Relaxed structures from a DFT study of HCO adsorbed on Ni/Si-terminated NiSi(111)

They can include metastable forms and reference structures, such as a clean host or a free molecule. Learned potentials proposed many of the starting structures, and made any amorphous part.

A slab (CHNi42OSi48), relaxed in rev-vdW-DF2 with the first 51 atoms held:
93
Lattice="12.2077 0 0 -3.6401 9.4845 0 0 0 22.5" pbc="T T F"
Si 10.925 0.632 6
Si 5.643 3.794 6
Si 0.36 6.955 6
Ni 10.224 2.833 6.214
Ni 4.942 5.995 6.214
Ni -0.341 9.156 6.214
Si 5.426 0.475 6.349
Si 0.144 3.637 6.349
Si 7.069 6.798 6.349
Si 1.746 1.488 6.425
Si 8.671 4.65 6.425
Si 3.389 7.811 6.425
Ni 3.874 2.291 6.56
Ni -1.409 5.453 6.56
Ni 5.516 8.614 6.56
Si 8.455 1.331 6.774
Si 3.172 4.492 6.774
Si -2.11 7.654 6.774
Ni 6.365 2.25 7.511
Ni 1.083 5.412 7.511
Ni 8.008 8.573 7.511
Ni -0.119 1.743 7.78
Ni 6.806 4.905 7.78
Ni 1.523 8.066 7.78
Si 9.998 2.662 8.517
Si 4.716 5.824 8.517
Si -0.567 8.985 8.517
Ni 2.372 1.702 8.731
Ni 9.297 4.863 8.731
Ni 4.015 8.025 8.731
Si 6.102 0.357 8.942
Si 4.499 2.505 8.866
Si 0.82 3.518 8.942
Si -0.783 5.667 8.866
Si 7.745 6.68 8.942
Si 6.142 8.828 8.866
Ni 8.229 1.16 9.077
Ni 2.947 4.321 9.077
Ni -2.336 7.483 9.077
Si 0.603 0.2 9.291
Si 7.528 3.361 9.291
Si 2.246 6.522 9.291
Ni 10.721 1.119 10.028
Ni 5.438 4.28 10.028
Ni 0.156 7.441 10.028
Ni 4.236 0.612 10.297
Ni -1.046 3.773 10.297
Ni 5.879 6.934 10.297
Si 2.147 1.531 11.033
Si 9.072 4.692 11.033
Si 3.789 7.854 11.033
Ni 6.717 0.553 11.225
Ni 1.448 3.742 11.247
Ni 8.36 6.865 11.237
Si 8.843 1.308 11.425
Si 3.587 4.508 11.419
Si -1.708 7.649 11.418
Si 5.182 2.363 11.486
Si -0.111 5.535 11.489
Si 6.806 8.68 11.501
Ni 7.321 3.162 11.585
Ni 2.016 6.326 11.592
Ni -3.251 9.479 11.58
Si -0.262 2.224 11.707
Si 6.579 5.388 11.787
Si 1.34 8.551 11.796
Ni 9.801 3.083 12.451
Ni -0.778 9.437 12.529
Ni 4.454 6.306 12.56
Ni 3.3 2.607 12.847
Ni -2.012 5.735 12.847
Ni 4.937 8.97 12.917
Si 8.167 6.543 13.637
Si 6.57 0.302 13.661
Ni 5.758 2.536 13.709
Si 1.27 3.411 13.665
Ni 7.38 8.796 13.737
Ni -0.345 1.736 13.826
Ni 0.38 5.594 13.768
Si 7.865 3.416 13.94
Si 9.642 1.223 14.047
Si 4.177 4.383 14.05
Ni 6.339 5.071 13.977
Si 2.526 6.316 13.954
Si -1.042 7.506 14.014
Ni 1.148 8.161 13.98
Si -2.673 9.359 13.956
Si 4.23 0.902 14.205
Si -1.191 3.958 14.199
Si 5.809 7.255 14.249
C 9.022 2.645 15.288
O 10.139 3.507 15.585
H 8.531 2.36 16.23

A slab (CHNi42OSi48), relaxed in rev-vdW-DF2 with the first 51 atoms held:
93
Lattice="12.2077 0 0 -3.6401 9.4845 0 0 0 22.5" pbc="T T F"
Si 10.925 0.632 6
Si 5.643 3.794 6
Si 0.36 6.955 6
Ni 10.224 2.833 6.214
Ni 4.942 5.995 6.214
Ni -0.341 9.156 6.214
Si 5.426 0.475 6.349
Si 0.144 3.637 6.349
Si 7.069 6.798 6.349
Si 1.746 1.488 6.425
Si 8.671 4.65 6.425
Si 3.389 7.811 6.425
Ni 3.874 2.291 6.56
Ni -1.409 5.453 6.56
Ni 5.516 8.614 6.56
Si 8.455 1.331 6.774
Si 3.172 4.492 6.774
Si -2.11 7.654 6.774
Ni 6.365 2.25 7.511
Ni 1.083 5.412 7.511
Ni 8.008 8.573 7.511
Ni -0.119 1.743 7.78
Ni 6.806 4.905 7.78
Ni 1.523 8.066 7.78
Si 9.998 2.662 8.517
Si 4.716 5.824 8.517
Si -0.567 8.985 8.517
Ni 2.372 1.702 8.731
Ni 9.297 4.863 8.731
Ni 4.015 8.025 8.731
Si 6.102 0.357 8.942
Si 4.499 2.505 8.866
Si 0.82 3.518 8.942
Si -0.783 5.667 8.866
Si 7.745 6.68 8.942
Si 6.142 8.828 8.866
Ni 8.229 1.16 9.077
Ni 2.947 4.321 9.077
Ni -2.336 7.483 9.077
Si 0.603 0.2 9.291
Si 7.528 3.361 9.291
Si 2.246 6.522 9.291
Ni 10.721 1.119 10.028
Ni 5.438 4.28 10.028
Ni 0.156 7.441 10.028
Ni 4.236 0.612 10.297
Ni -1.046 3.773 10.297
Ni 5.879 6.934 10.297
Si 2.147 1.531 11.033
Si 9.072 4.692 11.033
Si 3.789 7.854 11.033
Ni 1.457 3.724 11.211
Ni 8.365 6.863 11.223
Ni 6.695 0.555 11.336
Si 8.837 1.345 11.398
Si 3.583 4.512 11.403
Si -1.707 7.657 11.408
Si 5.171 2.37 11.509
Si -0.115 5.523 11.5
Si 6.836 8.688 11.457
Ni 0.383 0.009 11.575
Ni 7.309 3.154 11.586
Ni 2.02 6.33 11.578
Si -0.288 2.236 11.78
Si 6.582 5.386 11.799
Si 1.292 8.53 11.794
Ni -0.817 9.458 12.523
Ni 9.774 3.142 12.551
Ni 4.47 6.296 12.559
Ni 4.955 8.905 12.799
Ni 3.284 2.635 12.854
Ni -2.011 5.787 12.861
Si 1.252 3.482 13.61
Si 8.175 6.642 13.62
Ni 0.405 5.713 13.736
Ni 7.368 8.854 13.716
Ni 5.703 2.549 13.793
Si 3.007 9.434 13.845
Si 9.571 1.182 13.885
Si 7.881 3.503 13.855
Si 0.928 0.054 13.956
Ni -0.497 1.888 13.975
Si 4.18 4.418 14.046
Ni 6.355 5.118 14.019
Si 2.538 6.371 13.955
Si -1.108 7.588 14.049
Ni 1.104 8.196 14.006
Si 4.138 0.905 14.176
Si -1.101 4.085 14.273
Si 5.799 7.297 14.274
C 6.908 1.445 14.944
O 8.29 2.004 14.898
H 6.589 1.443 15.993

A slab (CHNi42OSi48), relaxed in rev-vdW-DF2 with the first 51 atoms held:
93
Lattice="12.2077 0 0 -3.6401 9.4845 0 0 0 22.5" pbc="T T F"
Si 10.925 0.632 6
Si 5.643 3.794 6
Si 0.36 6.955 6
Ni 10.224 2.833 6.214
Ni 4.942 5.995 6.214
Ni -0.341 9.156 6.214
Si 5.426 0.475 6.349
Si 0.144 3.637 6.349
Si 7.069 6.798 6.349
Si 1.746 1.488 6.425
Si 8.671 4.65 6.425
Si 3.389 7.811 6.425
Ni 3.874 2.291 6.56
Ni -1.409 5.453 6.56
Ni 5.516 8.614 6.56
Si 8.455 1.331 6.774
Si 3.172 4.492 6.774
Si -2.11 7.654 6.774
Ni 6.365 2.25 7.511
Ni 1.083 5.412 7.511
Ni 8.008 8.573 7.511
Ni -0.119 1.743 7.78
Ni 6.806 4.905 7.78
Ni 1.523 8.066 7.78
Si 9.998 2.662 8.517
Si 4.716 5.824 8.517
Si -0.567 8.985 8.517
Ni 2.372 1.702 8.731
Ni 9.297 4.863 8.731
Ni 4.015 8.025 8.731
Si 6.102 0.357 8.942
Si 4.499 2.505 8.866
Si 0.82 3.518 8.942
Si -0.783 5.667 8.866
Si 7.745 6.68 8.942
Si 6.142 8.828 8.866
Ni 8.229 1.16 9.077
Ni 2.947 4.321 9.077
Ni -2.336 7.483 9.077
Si 0.603 0.2 9.291
Si 7.528 3.361 9.291
Si 2.246 6.522 9.291
Ni 10.721 1.119 10.028
Ni 5.438 4.28 10.028
Ni 0.156 7.441 10.028
Ni 4.236 0.612 10.297
Ni -1.046 3.773 10.297
Ni 5.879 6.934 10.297
Si 2.147 1.531 11.033
Si 9.072 4.692 11.033
Si 3.789 7.854 11.033
Ni 6.73 0.545 11.229
Ni 8.372 6.888 11.201
Si 8.87 1.33 11.419
Si 5.204 2.367 11.435
Ni 1.411 3.728 11.372
Si 3.569 4.507 11.431
Si -0.122 5.54 11.434
Si -1.702 7.674 11.406
Si 6.817 8.686 11.501
Ni 7.327 3.169 11.568
Ni 2.034 6.317 11.597
Ni -3.255 9.483 11.581
Si -0.339 2.195 11.784
Si 6.626 5.397 11.778
Si 1.314 8.549 11.802
Ni 9.77 3.138 12.535
Ni -0.805 9.455 12.541
Ni 4.485 6.308 12.572
Ni 3.33 2.567 12.775
Ni -2.048 5.822 12.811
Ni 4.931 8.947 12.858
Si 6.544 0.268 13.634
Ni 0.353 5.896 13.588
Si 8.178 6.659 13.615
Ni 5.767 2.505 13.672
Ni 7.338 8.872 13.745
Si 4.338 4.309 13.936
Si 2.55 6.52 13.944
Si 0.905 0.066 13.955
Ni -0.503 1.879 14.01
Si 1.455 3.07 13.968
Si 7.88 3.2 13.954
Si -0.964 4.118 13.999
Ni 6.475 5.035 13.963
Ni 1.084 8.274 14.007
Si 9.483 1.261 14.053
Si -1.132 7.622 14.073
Si 4.184 0.976 14.242
Si 5.824 7.232 14.265
C 2.975 4.955 15.106
O 1.895 4.056 15.297
H 3.366 5.286 16.081
